Relaxed surfaces of Ga5TaRh6 (Cmmm)

Miller indices refer to the conventional cell with roughly a = 4.3 Å, b = 12.9 Å, c = 6.1 Å. A slab's termination, or an adsorbate's site, needn't be the most stable one. Unless it was free, the lattice is the bulk crystal's, which may come from another functional.

A (010) slab (10 Ga, 12 Rh and 2 Ta atoms), relaxed in RPBE with the first 8 atoms held:
24
Lattice="4.424 0 0 0 6.0339 0 0 0 25.9518" pbc="T T F"
Ga 2.212 0 11.858
Rh 0 1.497 11.884
Ga 2.212 3.017 11.859
Rh 0 4.537 11.884
Ga 0 0 14.094
Rh 2.212 1.497 14.068
Ga 0 3.017 14.093
Rh 2.212 4.537 14.068
Ga 2.212 0 7.14
Ga 2.212 3.017 7.397
Rh 0 1.459 7.568
Rh 0 4.575 7.568
Ga 0 0 9.648
Ta 0 3.017 9.589
Rh 2.212 1.491 9.76
Rh 2.212 4.543 9.76
Rh 0 1.491 16.192
Rh 0 4.543 16.192
Ga 2.212 0 16.304
Ta 2.212 3.017 16.363
Rh 2.212 1.459 18.384
Rh 2.212 4.575 18.384
Ga 0 3.017 18.555
Ga 0 0 18.812
